Relaxed structures from a DFT study of an adlayer of CH3 on Si-terminated NbSi2(10-12)

They can include metastable forms and reference structures, such as a clean host or a free molecule. Learned potentials proposed many of the starting structures, and made any amorphous part.

A slab (C10H30Nb27Si60), relaxed in rev-vdW-DF2 with the first 45 atoms held:
127
Lattice="14.3393 0 0 -4.658 10.7008 0 0 0 25" pbc="T T F"
Si 10.837 1.617 6
Si 6.56 2.243 6.037
Si -0.275 5.184 6
Si 9.787 5.81 6.037
Si 2.952 8.751 6
Si -1.325 9.377 6.037
Si 13.782 0.504 6.487
Si 2.67 4.071 6.487
Si 5.897 7.638 6.487
Nb 8.364 0.541 6.881
Si 4.105 1.081 6.863
Nb 11.592 4.108 6.881
Si 7.332 4.648 6.863
Nb 0.479 7.674 6.881
Si 10.559 8.215 6.863
Nb 0.284 2.986 7.313
Nb 3.511 6.553 7.313
Nb 6.738 10.12 7.313
Nb 1.702 0.082 7.744
Nb 4.929 3.648 7.744
Nb 8.156 7.215 7.744
Si 9.119 3.031 7.763
Si -1.993 6.598 7.763
Si 1.234 10.165 7.763
Si 12.238 1.901 8.138
Si 1.126 5.468 8.138
Si 4.353 9.035 8.138
Si 6.803 2.023 8.588
Si 2.526 2.649 8.626
Si 10.03 5.59 8.588
Si 5.753 6.216 8.626
Si -1.082 9.157 8.588
Si 8.981 9.783 8.626
Si 9.748 0.911 9.076
Si -1.364 4.478 9.076
Si 1.863 8.045 9.076
Nb 4.331 0.947 9.47
Si 0.071 1.487 9.451
Nb 7.558 4.514 9.47
Si 3.298 5.054 9.451
Nb 10.785 8.081 9.47
Si 6.525 8.621 9.451
Nb 10.589 3.393 9.901
Nb -0.523 6.96 9.901
Nb 2.704 10.526 9.901
Si 5.098 3.434 10.322
Nb 0.903 4.069 10.284
Si 8.323 7 10.331
Nb 4.118 7.619 10.272
Si -2.814 10.566 10.331
Nb 12.014 0.517 10.394
Si 8.168 2.309 10.688
Si 11.435 5.846 10.719
Si 0.315 9.433 10.7
Si 12.863 3.101 11.104
Si 1.733 6.631 11.138
Si 2.728 2.426 11.233
Si 5.959 6.004 11.249
Si 4.978 10.221 11.2
Si 9.147 9.573 11.291
Si 5.683 1.342 11.767
Si 8.941 4.899 11.794
Si -2.189 8.473 11.778
Nb 0.316 1.423 11.977
Si 10.302 1.864 12.037
Nb 3.507 4.94 11.986
Nb 6.705 8.48 11.989
Si -0.671 5.424 12.117
Si 2.534 8.981 12.165
Nb 3.333 0.214 12.427
Nb 6.569 3.785 12.43
Nb 9.798 7.332 12.445
Nb 7.943 0.813 12.794
Nb 11.277 4.308 12.841
Nb 0.115 7.939 12.806
Si 1.194 3.969 12.852
Si 4.311 7.281 12.851
Si 12.345 1.289 13.164
Si 4.169 2.743 13.2
Si 7.416 6.313 13.225
Si -3.713 9.905 13.201
Si -2.173 6.675 13.54
Si 0.995 10.279 13.547
Si 8.91 3.106 13.56
Si 4.657 9.445 13.729
Si 1.97 6.314 13.754
Si -0.821 3.279 13.929
H 3.043 0.734 14.576
H 6.297 4.26 14.562
H 9.606 7.828 14.574
C 3.382 1.81 14.699
C 6.662 5.328 14.707
C 9.946 8.908 14.707
H 7.114 10.072 14.72
C 11.859 0.465 14.823
H 7.607 0.834 14.9
H 10.896 4.339 14.924
H -0.22 7.896 14.921
C 6.568 0.373 15.04
H 2.466 2.344 14.993
H 5.76 5.859 15.047
C 9.899 3.791 15.062
C -1.226 7.369 15.063
H 9.055 9.412 15.1
H 10.887 0.837 15.179
H 5.986 1.185 15.491
H 7.382 5.253 15.534
H -3.639 8.85 15.504
H 12.631 0.675 15.579
H 4.077 1.777 15.551
H 9.304 4.526 15.619
C 2.31 5.926 15.605
H -1.818 8.1 15.629
C 4.702 9.084 15.627
H 10.16 2.954 15.726
H 2.979 5.059 15.714
H -0.973 6.521 15.718
C -0.504 3.11 15.812
H 2.094 10.29 15.79
H 5.495 8.357 15.86
H 3.74 8.652 15.94
H 0.193 2.287 16.034
H 1.369 5.716 16.137
H 2.781 6.794 16.091
H -0.06 4.042 16.196
H 4.876 9.998 16.213
H 12.896 2.933 16.358

A slab (C10H30Nb27Si60), relaxed in rev-vdW-DF2 with the first 45 atoms held:
127
Lattice="14.3393 0 0 -4.658 10.7008 0 0 0 25" pbc="T T F"
Si 10.837 1.617 6
Si 6.56 2.243 6.037
Si -0.275 5.184 6
Si 9.787 5.81 6.037
Si 2.952 8.751 6
Si -1.325 9.377 6.037
Si 13.782 0.504 6.487
Si 2.67 4.071 6.487
Si 5.897 7.638 6.487
Nb 8.364 0.541 6.881
Si 4.105 1.081 6.863
Nb 11.592 4.108 6.881
Si 7.332 4.648 6.863
Nb 0.479 7.674 6.881
Si 10.559 8.215 6.863
Nb 0.284 2.986 7.313
Nb 3.511 6.553 7.313
Nb 6.738 10.12 7.313
Nb 1.702 0.082 7.744
Nb 4.929 3.648 7.744
Nb 8.156 7.215 7.744
Si 9.119 3.031 7.763
Si -1.993 6.598 7.763
Si 1.234 10.165 7.763
Si 12.238 1.901 8.138
Si 1.126 5.468 8.138
Si 4.353 9.035 8.138
Si 6.803 2.023 8.588
Si 2.526 2.649 8.626
Si 10.03 5.59 8.588
Si 5.753 6.216 8.626
Si -1.082 9.157 8.588
Si 8.981 9.783 8.626
Si 9.748 0.911 9.076
Si -1.364 4.478 9.076
Si 1.863 8.045 9.076
Nb 4.331 0.947 9.47
Si 0.071 1.487 9.451
Nb 7.558 4.514 9.47
Si 3.298 5.054 9.451
Nb 10.785 8.081 9.47
Si 6.525 8.621 9.451
Nb 10.589 3.393 9.901
Nb -0.523 6.96 9.901
Nb 2.704 10.526 9.901
Si 5.098 3.434 10.322
Nb 0.903 4.069 10.284
Si 8.323 7 10.331
Nb 4.118 7.619 10.272
Si -2.814 10.566 10.331
Nb 12.014 0.517 10.394
Si 8.168 2.309 10.688
Si 11.435 5.846 10.72
Si 0.316 9.433 10.7
Si 12.863 3.101 11.104
Si 1.733 6.632 11.138
Si 2.728 2.426 11.232
Si 5.959 6.004 11.248
Si 4.979 10.221 11.2
Si 9.147 9.573 11.292
Si 5.683 1.342 11.767
Si 8.942 4.899 11.795
Si -2.189 8.473 11.778
Nb 0.316 1.423 11.977
Si 10.302 1.865 12.037
Nb 3.506 4.941 11.986
Nb 6.705 8.48 11.989
Si -0.671 5.424 12.117
Si 2.534 8.981 12.165
Nb 3.333 0.214 12.427
Nb 6.569 3.785 12.43
Nb 9.797 7.332 12.445
Nb 7.942 0.813 12.795
Nb 11.279 4.306 12.842
Nb 0.114 7.939 12.805
Si 1.193 3.969 12.851
Si 4.312 7.282 12.851
Si 12.345 1.294 13.167
Si 4.169 2.744 13.2
Si 7.416 6.313 13.225
Si -3.712 9.905 13.202
Si -2.173 6.676 13.541
Si 0.995 10.28 13.547
Si 8.91 3.106 13.56
Si 4.658 9.447 13.729
Si 1.969 6.314 13.753
Si -0.818 3.282 13.933
H 3.042 0.736 14.576
H 6.298 4.26 14.563
H 9.599 7.831 14.574
C 3.383 1.811 14.7
C 6.662 5.329 14.707
C 9.943 8.91 14.708
H 7.118 10.076 14.719
C 11.859 0.469 14.825
H 7.607 0.833 14.901
H 10.895 4.339 14.925
H -0.221 7.897 14.921
C 6.568 0.372 15.041
H 2.467 2.346 14.994
H 5.759 5.859 15.046
C 9.897 3.793 15.062
C -1.227 7.373 15.063
H 9.052 9.418 15.097
H 10.885 0.838 15.18
H 5.986 1.183 15.493
H 7.382 5.256 15.535
H -3.646 8.85 15.507
H 12.63 0.681 15.582
H 4.078 1.777 15.55
H 9.302 4.531 15.617
C 2.308 5.929 15.605
H -1.819 8.108 15.623
C 4.709 9.085 15.626
H 10.154 2.957 15.73
H 2.959 5.048 15.718
H -0.978 6.528 15.722
C -0.491 3.115 15.814
H 2.094 10.288 15.789
H 5.504 8.359 15.857
H 3.749 8.651 15.943
H 0.19 2.277 16.032
H 1.365 5.743 16.142
H 2.798 6.79 16.085
H -0.023 4.037 16.191
H 4.884 9.999 16.212
H 12.91 2.958 16.368

A slab (C10H30Nb27Si60), relaxed in rev-vdW-DF2 with the first 45 atoms held:
127
Lattice="14.3393 0 0 -4.658 10.7008 0 0 0 25" pbc="T T F"
Si 10.837 1.617 6
Si 6.56 2.243 6.037
Si -0.275 5.184 6
Si 9.787 5.81 6.037
Si 2.952 8.751 6
Si -1.325 9.377 6.037
Si 13.782 0.504 6.487
Si 2.67 4.071 6.487
Si 5.897 7.638 6.487
Nb 8.364 0.541 6.881
Si 4.105 1.081 6.863
Nb 11.592 4.108 6.881
Si 7.332 4.648 6.863
Nb 0.479 7.674 6.881
Si 10.559 8.215 6.863
Nb 0.284 2.986 7.313
Nb 3.511 6.553 7.313
Nb 6.738 10.12 7.313
Nb 1.702 0.082 7.744
Nb 4.929 3.648 7.744
Nb 8.156 7.215 7.744
Si 9.119 3.031 7.763
Si -1.993 6.598 7.763
Si 1.234 10.165 7.763
Si 12.238 1.901 8.138
Si 1.126 5.468 8.138
Si 4.353 9.035 8.138
Si 6.803 2.023 8.588
Si 2.526 2.649 8.626
Si 10.03 5.59 8.588
Si 5.753 6.216 8.626
Si -1.082 9.157 8.588
Si 8.981 9.783 8.626
Si 9.748 0.911 9.076
Si -1.364 4.478 9.076
Si 1.863 8.045 9.076
Nb 4.331 0.947 9.47
Si 0.071 1.487 9.451
Nb 7.558 4.514 9.47
Si 3.298 5.054 9.451
Nb 10.785 8.081 9.47
Si 6.525 8.621 9.451
Nb 10.589 3.393 9.901
Nb -0.523 6.96 9.901
Nb 2.704 10.526 9.901
Nb 12.003 0.485 10.272
Si 5.071 3.432 10.331
Si 8.325 7.001 10.322
Nb 4.13 7.636 10.284
Si -2.789 10.567 10.331
Nb 0.902 4.084 10.394
Si 8.2 2.299 10.7
Si 11.395 5.876 10.688
Si 0.323 9.413 10.72
Si 1.751 6.667 11.104
Si 4.96 10.199 11.138
Si 12.864 3.087 11.201
Si 5.955 5.993 11.233
Si 9.186 9.571 11.248
Si 2.692 2.439 11.292
Si 5.696 1.339 11.778
Si 8.91 4.909 11.767
Si -2.17 8.466 11.795
Nb 0.25 1.346 11.989
Nb 3.543 4.99 11.977
Si -0.81 5.431 12.037
Nb 6.733 8.507 11.986
Si 2.556 8.991 12.117
Si 10.418 1.847 12.165
Nb 3.343 0.198 12.445
Nb 6.56 3.781 12.427
Nb 9.796 7.352 12.43
Nb 8 0.805 12.805
Nb 11.169 4.38 12.795
Nb 0.166 7.873 12.842
Si 12.197 0.147 12.851
Si 4.42 7.535 12.852
Si 4.174 2.77 13.202
Si 1.232 4.855 13.164
Si 7.396 6.311 13.2
Si -3.696 9.88 13.224
Si 8.88 3.146 13.547
Si 1.055 10.242 13.541
Si -2.202 6.672 13.56
Si 12.54 2.311 13.729
Si 5.196 9.88 13.753
Si 2.407 6.844 13.932
H 3.144 0.697 14.573
H 6.269 4.303 14.576
H 9.526 7.827 14.563
C 3.492 1.774 14.708
H 0.666 2.93 14.709
C 6.611 5.378 14.7
C 9.89 8.895 14.707
C 0.749 4.024 14.819
H 7.666 0.762 14.921
H 10.834 4.401 14.9
H -0.217 7.904 14.925
C 9.796 3.937 15.041
H 5.696 5.914 14.996
H 8.987 9.427 15.046
C 6.66 0.236 15.063
H 2.604 2.283 15.102
C -1.214 7.357 15.062
H -0.224 4.391 15.179
H 4.246 1.709 15.504
H 9.213 4.747 15.496
H -3.729 8.823 15.534
H 6.069 0.969 15.627
C 12.593 1.949 15.626
H 1.522 4.232 15.575
H 7.307 5.344 15.55
H -1.81 8.094 15.619
C 5.531 9.492 15.604
H -0.957 6.519 15.728
H 6.217 8.637 15.716
H 2.254 10.09 15.72
H 9.982 3.152 15.787
C 2.726 6.676 15.814
H 13.396 1.232 15.856
H 11.638 1.504 15.942
H 3.435 5.862 16.034
H 4.59 9.26 16.128
H 5.979 10.367 16.1
H 12.757 2.865 16.213
H 3.155 7.613 16.201
H 1.789 6.482 16.358

A slab (C10H30Nb27Si60), relaxed in rev-vdW-DF2 with the first 45 atoms held:
127
Lattice="14.3393 0 0 -4.658 10.7008 0 0 0 25" pbc="T T F"
Si 10.837 1.617 6
Si 6.56 2.243 6.037
Si -0.275 5.184 6
Si 9.787 5.81 6.037
Si 2.952 8.751 6
Si -1.325 9.377 6.037
Si 13.782 0.504 6.487
Si 2.67 4.071 6.487
Si 5.897 7.638 6.487
Nb 8.364 0.541 6.881
Si 4.105 1.081 6.863
Nb 11.592 4.108 6.881
Si 7.332 4.648 6.863
Nb 0.479 7.674 6.881
Si 10.559 8.215 6.863
Nb 0.284 2.986 7.313
Nb 3.511 6.553 7.313
Nb 6.738 10.12 7.313
Nb 1.702 0.082 7.744
Nb 4.929 3.648 7.744
Nb 8.156 7.215 7.744
Si 9.119 3.031 7.763
Si -1.993 6.598 7.763
Si 1.234 10.165 7.763
Si 12.238 1.901 8.138
Si 1.126 5.468 8.138
Si 4.353 9.035 8.138
Si 6.803 2.023 8.588
Si 2.526 2.649 8.626
Si 10.03 5.59 8.588
Si 5.753 6.216 8.626
Si -1.082 9.157 8.588
Si 8.981 9.783 8.626
Si 9.748 0.911 9.076
Si -1.364 4.478 9.076
Si 1.863 8.045 9.076
Nb 4.331 0.947 9.47
Si 0.071 1.487 9.451
Nb 7.558 4.514 9.47
Si 3.298 5.054 9.451
Nb 10.785 8.081 9.47
Si 6.525 8.621 9.451
Nb 10.589 3.393 9.901
Nb -0.523 6.96 9.901
Nb 2.704 10.526 9.901
Si 5.098 3.434 10.322
Nb 0.903 4.069 10.284
Si 8.323 7 10.331
Nb 4.118 7.619 10.272
Si -2.814 10.566 10.331
Nb 12.014 0.517 10.393
Si 8.168 2.309 10.688
Si 11.435 5.846 10.72
Si 0.315 9.433 10.7
Si 12.863 3.1 11.104
Si 1.733 6.632 11.138
Si 2.728 2.426 11.233
Si 5.959 6.004 11.248
Si 4.979 10.221 11.201
Si 9.147 9.573 11.292
Si 5.683 1.342 11.767
Si 8.942 4.899 11.795
Si -2.189 8.473 11.778
Nb 0.316 1.423 11.977
Si 10.302 1.864 12.037
Nb 3.506 4.94 11.986
Nb 6.705 8.48 11.989
Si -0.671 5.423 12.117
Si 2.533 8.98 12.165
Nb 3.333 0.214 12.427
Nb 6.569 3.785 12.43
Nb 9.797 7.332 12.445
Nb 7.942 0.813 12.795
Nb 11.278 4.306 12.842
Nb 0.114 7.939 12.805
Si 1.192 3.968 12.852
Si 4.312 7.281 12.851
Si 12.345 1.288 13.164
Si 4.17 2.744 13.2
Si 7.416 6.313 13.224
Si -3.711 9.904 13.202
Si -2.172 6.675 13.541
Si 0.996 10.279 13.547
Si 8.91 3.106 13.56
Si 4.654 9.445 13.729
Si 1.969 6.314 13.753
Si -0.82 3.277 13.932
H 3.042 0.736 14.576
H 6.299 4.26 14.564
H 9.597 7.831 14.573
C 3.384 1.812 14.7
C 6.663 5.329 14.707
C 9.946 8.907 14.708
H 7.12 10.063 14.706
C 11.862 0.456 14.818
H 7.607 0.834 14.9
H 10.896 4.337 14.925
H -0.219 7.896 14.921
C 6.569 0.369 15.041
H 2.469 2.347 14.995
H 5.76 5.861 15.047
C 9.898 3.791 15.062
C -1.224 7.37 15.063
H 9.06 9.417 15.103
H 10.89 0.824 15.18
H 5.986 1.179 15.496
H 7.384 5.257 15.534
H -3.638 8.842 15.503
H 12.636 0.662 15.573
H 4.08 1.777 15.55
H 9.303 4.527 15.619
C 2.306 5.926 15.604
H -1.816 8.101 15.627
C 4.709 9.083 15.626
H 10.155 2.953 15.728
H 3.012 5.088 15.715
H -0.972 6.522 15.719
C -0.503 3.109 15.814
H 2.098 10.284 15.787
H 5.516 8.369 15.855
H 3.756 8.632 15.942
H 0.217 2.305 16.034
H 1.368 5.668 16.122
H 2.728 6.81 16.106
H -0.089 4.051 16.204
H 4.869 9.998 16.213
H 12.901 2.901 16.356

A slab (C12H36Nb27Si60), relaxed in rev-vdW-DF2 with the first 45 atoms held:
135
Lattice="14.3393 0 0 -4.658 10.7008 0 0 0 25" pbc="T T F"
Si 10.837 1.617 6
Si 6.56 2.243 6.037
Si -0.275 5.184 6
Si 9.787 5.81 6.037
Si 2.952 8.751 6
Si -1.325 9.377 6.037
Si 13.782 0.504 6.487
Si 2.67 4.071 6.487
Si 5.897 7.638 6.487
Nb 8.364 0.541 6.881
Si 4.105 1.081 6.863
Nb 11.592 4.108 6.881
Si 7.332 4.648 6.863
Nb 0.479 7.674 6.881
Si 10.559 8.215 6.863
Nb 0.284 2.986 7.313
Nb 3.511 6.553 7.313
Nb 6.738 10.12 7.313
Nb 1.702 0.082 7.744
Nb 4.929 3.648 7.744
Nb 8.156 7.215 7.744
Si 9.119 3.031 7.763
Si -1.993 6.598 7.763
Si 1.234 10.165 7.763
Si 12.238 1.901 8.138
Si 1.126 5.468 8.138
Si 4.353 9.035 8.138
Si 6.803 2.023 8.588
Si 2.526 2.649 8.626
Si 10.03 5.59 8.588
Si 5.753 6.216 8.626
Si -1.082 9.157 8.588
Si 8.981 9.783 8.626
Si 9.748 0.911 9.076
Si -1.364 4.478 9.076
Si 1.863 8.045 9.076
Nb 4.331 0.947 9.47
Si 0.071 1.487 9.451
Nb 7.558 4.514 9.47
Si 3.298 5.054 9.451
Nb 10.785 8.081 9.47
Si 6.525 8.621 9.451
Nb 10.589 3.393 9.901
Nb -0.523 6.96 9.901
Nb 2.704 10.526 9.901
Nb 11.999 0.498 10.273
Si 5.087 3.419 10.321
Nb 0.879 4.06 10.316
Si 8.303 6.989 10.312
Nb 4.127 7.608 10.339
Si -2.745 10.576 10.347
Si 8.21 2.292 10.698
Si 11.382 5.867 10.686
Si 0.316 9.413 10.705
Si 2.738 2.425 11.106
Si 4.966 10.21 11.136
Si 12.873 3.088 11.178
Si 1.75 6.657 11.198
Si 9.178 9.585 11.209
Si 5.936 5.99 11.323
Si 5.681 1.299 11.769
Si 8.899 4.906 11.77
Si -2.19 8.502 11.843
Nb 0.297 1.395 12.017
Nb 3.508 4.879 12.016
Nb 6.791 8.543 11.952
Si -0.852 5.441 12.071
Si 2.519 8.974 12.112
Si 10.429 1.851 12.158
Nb 6.563 3.726 12.411
Nb 9.791 7.349 12.365
Nb 3.256 0.279 12.635
Si 12.235 0.284 12.848
Nb 8.006 0.792 12.795
Nb 11.164 4.365 12.779
Nb 0.076 7.931 12.801
Si 4.533 7.814 12.929
Si 1.211 5.31 13.149
Si -3.773 9.864 13.178
Si 4.314 2.695 13.303
Si 7.47 6.337 13.293
Si 8.886 3.131 13.543
Si 1.032 10.233 13.541
Si -2.263 6.658 13.64
Si 12.861 2.539 13.732
Si 1.86 2.824 13.659
Si 5.416 10.072 13.777
H 3.711 5.538 14.092
C 4.115 6.567 14.315
H 9.534 7.873 14.536
H 6.321 3.738 14.624
C 9.831 8.952 14.685
C 0.937 6.181 14.848
H 0.782 7.304 14.841
H 7.596 0.786 14.944
C 5.348 3.206 14.854
H 10.809 4.405 14.896
H 5.013 6.391 14.917
H 3.35 7.028 14.954
H 8.901 9.453 14.992
C -1.589 10.596 14.985
C 6.732 0.05 15.066
C 9.838 3.828 15.055
C 7.37 6.335 15.232
H 0.055 5.733 15.316
H -1.428 9.546 15.27
H 2.091 0.196 15.393
H 4.772 3.94 15.435
H 3.823 0.49 15.525
H 5.645 2.379 15.509
H 1.789 6.053 15.527
H -3.791 8.939 15.516
H 2.52 9.848 15.508
C 12.935 2.153 15.622
C 1.868 3.095 15.572
H 9.215 4.518 15.637
H 8.395 6.351 15.631
C -2.18 6.812 15.574
H 6.891 7.269 15.561
H 10.134 2.981 15.688
H 6.845 5.485 15.689
C 5.653 9.821 15.672
H 6.096 0.532 15.822
H -0.572 1.47 15.853
H 11.997 1.664 15.929
H 0.912 3.516 15.912
H 2.671 3.779 15.883
H 6.668 9.478 15.923
H -1.792 5.862 15.971
H 11.136 6.921 15.962
H -1.568 7.632 15.973
H 2.02 2.135 16.087
H 4.934 9.085 16.068
H 10.129 0.074 16.194
H -1.29 3.069 16.222

A slab (C12H36Nb27Si60), relaxed in rev-vdW-DF2 with the first 45 atoms held:
135
Lattice="14.3393 0 0 -4.658 10.7008 0 0 0 25" pbc="T T F"
Si 10.837 1.617 6
Si 6.56 2.243 6.037
Si -0.275 5.184 6
Si 9.787 5.81 6.037
Si 2.952 8.751 6
Si -1.325 9.377 6.037
Si 13.782 0.504 6.487
Si 2.67 4.071 6.487
Si 5.897 7.638 6.487
Nb 8.364 0.541 6.881
Si 4.105 1.081 6.863
Nb 11.592 4.108 6.881
Si 7.332 4.648 6.863
Nb 0.479 7.674 6.881
Si 10.559 8.215 6.863
Nb 0.284 2.986 7.313
Nb 3.511 6.553 7.313
Nb 6.738 10.12 7.313
Nb 1.702 0.082 7.744
Nb 4.929 3.648 7.744
Nb 8.156 7.215 7.744
Si 9.119 3.031 7.763
Si -1.993 6.598 7.763
Si 1.234 10.165 7.763
Si 12.238 1.901 8.138
Si 1.126 5.468 8.138
Si 4.353 9.035 8.138
Si 6.803 2.023 8.588
Si 2.526 2.649 8.626
Si 10.03 5.59 8.588
Si 5.753 6.216 8.626
Si -1.082 9.157 8.588
Si 8.981 9.783 8.626
Si 9.748 0.911 9.076
Si -1.364 4.478 9.076
Si 1.863 8.045 9.076
Nb 4.331 0.947 9.47
Si 0.071 1.487 9.451
Nb 7.558 4.514 9.47
Si 3.298 5.054 9.451
Nb 10.785 8.081 9.47
Si 6.525 8.621 9.451
Nb 10.589 3.393 9.901
Nb -0.523 6.96 9.901
Nb 2.704 10.526 9.901
Nb 12.009 0.487 10.293
Si 5.057 3.433 10.335
Si 8.321 6.999 10.317
Nb 4.133 7.644 10.283
Si -2.773 10.597 10.345
Nb 0.913 4.066 10.405
Si 8.194 2.292 10.686
Si 11.423 5.864 10.676
Si 0.327 9.419 10.715
Si 1.747 6.673 11.098
Si 4.952 10.211 11.133
Si 5.966 6.012 11.219
Si 9.161 9.541 11.244
Si 12.835 3.054 11.28
Si 2.667 2.462 11.48
Si 5.625 1.361 11.844
Si 8.916 4.895 11.788
Si -2.161 8.468 11.776
Nb 0.233 1.299 11.988
Nb 3.571 5.026 11.954
Si -0.769 5.438 12.043
Nb 6.734 8.533 11.974
Si 10.38 1.896 12.133
Si 2.547 8.998 12.121
Nb 6.579 3.79 12.379
Nb 9.821 7.309 12.413
Nb 3.312 0.153 12.552
Nb 7.953 0.803 12.772
Nb 11.168 4.44 12.807
Si 4.452 7.582 12.846
Nb 0.178 7.881 12.836
Si 12.05 0.322 12.929
Si 1.293 4.985 13.231
Si 7.424 6.336 13.173
Si -3.736 9.832 13.181
Si 4.239 2.902 13.353
Si -2.184 6.708 13.534
Si 1.032 10.256 13.547
Si 8.87 3.075 13.604
Si 5.246 9.972 13.764
Si 2.456 6.999 13.961
H -1.509 4.031 14.234
Si 13.569 1.642 14.338
H 11.411 2.849 14.446
H 9.559 7.731 14.498
H 6.387 4.319 14.555
C 9.84 8.827 14.636
C 6.683 5.404 14.679
C 12.43 3.137 14.768
C 3.015 0.148 14.888
H 7.635 0.808 14.888
H 1.052 3.167 14.925
H -0.258 7.979 14.927
H 8.889 9.292 14.931
C 1.017 4.266 14.991
H 5.759 5.913 14.987
C 6.657 0.237 15.052
H 2.23 0.887 15.113
C -1.188 7.325 15.055
C 4.131 3.036 15.266
H -1.975 9.892 15.315
H 3.905 0.435 15.463
C 9.212 3.481 15.461
H 4.16 4.11 15.503
H 0.083 4.57 15.477
H 7.402 5.4 15.51
H -3.816 8.801 15.498
H 6.041 0.936 15.631
H 1.855 4.585 15.623
H -0.848 6.46 15.641
C 5.57 9.668 15.633
H 3.221 2.604 15.697
H 9.696 4.452 15.657
H -1.821 7.96 15.692
H 2.295 10.097 15.696
H 4.998 2.568 15.755
H 12.378 3.413 15.832
C 2.773 6.997 15.848
H 6.286 8.847 15.794
H 9.85 2.687 15.879
H 8.254 3.458 16.003
C 13.835 0.954 16.106
H 3.542 6.268 16.149
H 3.127 7.994 16.15
H 5.99 10.59 16.068
H 0.293 0.208 16.195
H 4.642 9.438 16.177
H 1.849 6.782 16.406
H 12.907 0.538 16.53
H -0.219 1.817 16.73

A slab (C12H36Nb27Si60), relaxed in rev-vdW-DF2 with the first 45 atoms held:
135
Lattice="14.3393 0 0 -4.658 10.7008 0 0 0 25" pbc="T T F"
Si 10.837 1.617 6
Si 6.56 2.243 6.037
Si -0.275 5.184 6
Si 9.787 5.81 6.037
Si 2.952 8.751 6
Si -1.325 9.377 6.037
Si 13.782 0.504 6.487
Si 2.67 4.071 6.487
Si 5.897 7.638 6.487
Nb 8.364 0.541 6.881
Si 4.105 1.081 6.863
Nb 11.592 4.108 6.881
Si 7.332 4.648 6.863
Nb 0.479 7.674 6.881
Si 10.559 8.215 6.863
Nb 0.284 2.986 7.313
Nb 3.511 6.553 7.313
Nb 6.738 10.12 7.313
Nb 1.702 0.082 7.744
Nb 4.929 3.648 7.744
Nb 8.156 7.215 7.744
Si 9.119 3.031 7.763
Si -1.993 6.598 7.763
Si 1.234 10.165 7.763
Si 12.238 1.901 8.138
Si 1.126 5.468 8.138
Si 4.353 9.035 8.138
Si 6.803 2.023 8.588
Si 2.526 2.649 8.626
Si 10.03 5.59 8.588
Si 5.753 6.216 8.626
Si -1.082 9.157 8.588
Si 8.981 9.783 8.626
Si 9.748 0.911 9.076
Si -1.364 4.478 9.076
Si 1.863 8.045 9.076
Nb 4.331 0.947 9.47
Si 0.071 1.487 9.451
Nb 7.558 4.514 9.47
Si 3.298 5.054 9.451
Nb 10.785 8.081 9.47
Si 6.525 8.621 9.451
Nb 10.589 3.393 9.901
Nb -0.523 6.96 9.901
Nb 2.704 10.526 9.901
Nb 12.008 0.488 10.293
Si 5.055 3.432 10.334
Si 8.318 7.006 10.313
Nb 4.131 7.648 10.284
Si -2.771 10.596 10.344
Nb 0.912 4.067 10.408
Si 8.198 2.29 10.694
Si 11.412 5.856 10.686
Si 0.329 9.418 10.714
Si 1.746 6.675 11.1
Si 4.946 10.217 11.146
Si 5.964 6.017 11.214
Si 9.158 9.542 11.242
Si 12.834 3.052 11.285
Si 2.669 2.46 11.476
Si 8.916 4.903 11.754
Si -2.158 8.462 11.774
Si 5.636 1.361 11.853
Nb 0.241 1.291 11.983
Nb 3.57 5.027 11.952
Si -0.779 5.433 12.041
Nb 6.731 8.538 11.97
Si 10.395 1.895 12.127
Si 2.546 9.011 12.119
Nb 6.571 3.803 12.38
Nb 9.816 7.315 12.402
Nb 3.318 0.15 12.548
Nb 7.967 0.816 12.81
Nb 11.148 4.428 12.848
Si 4.442 7.603 12.845
Nb 0.175 7.88 12.835
Si 12.068 0.307 12.923
Si 1.29 4.977 13.225
Si 7.403 6.346 13.172
Si -3.73 9.82 13.173
Si 4.234 2.899 13.348
Si 8.86 3.13 13.549
Si -2.18 6.705 13.538
Si 1.031 10.255 13.553
Si 5.265 9.98 13.781
Si 2.453 6.991 13.959
H -1.513 3.918 14.179
Si 13.64 1.569 14.347
H 11.473 2.682 14.476
H 9.564 7.71 14.482
H 6.405 4.349 14.603
C 9.849 8.806 14.625
C 6.571 5.464 14.671
C 12.475 3.033 14.766
H 5.577 5.906 14.827
C 3.018 0.147 14.882
H 7.623 0.803 14.926
H 1.042 3.165 14.925
H 10.453 4.779 14.93
H -0.267 7.993 14.928
H 8.899 9.268 14.926
C 1.002 4.264 14.985
C 6.651 0.217 15.069
H 2.238 0.893 15.099
C 9.586 4.063 15.071
C -1.196 7.339 15.06
C 4.128 3.028 15.261
H -1.983 9.896 15.31
H 3.906 0.43 15.463
H 4.157 4.1 15.504
H 0.059 4.566 15.456
H 8.812 4.712 15.495
H -3.806 8.771 15.486
H 1.831 4.589 15.625
H 7.165 5.591 15.589
C 5.615 9.647 15.64
H 6.024 0.899 15.658
H 3.218 2.595 15.691
H 4.995 2.557 15.746
H -0.853 6.476 15.65
H -1.827 7.976 15.695
H 2.293 10.068 15.698
H 9.914 3.344 15.834
H 12.443 3.349 15.82
C 2.766 6.988 15.848
H 6.357 8.845 15.778
C 13.897 0.886 16.118
H 3.122 7.984 16.149
H 6.007 10.573 16.093
H 0.351 0.139 16.22
H 3.532 6.257 16.152
H 4.698 9.375 16.184
H 1.839 6.777 16.402
H 12.963 0.477 16.538
H -0.161 1.754 16.737
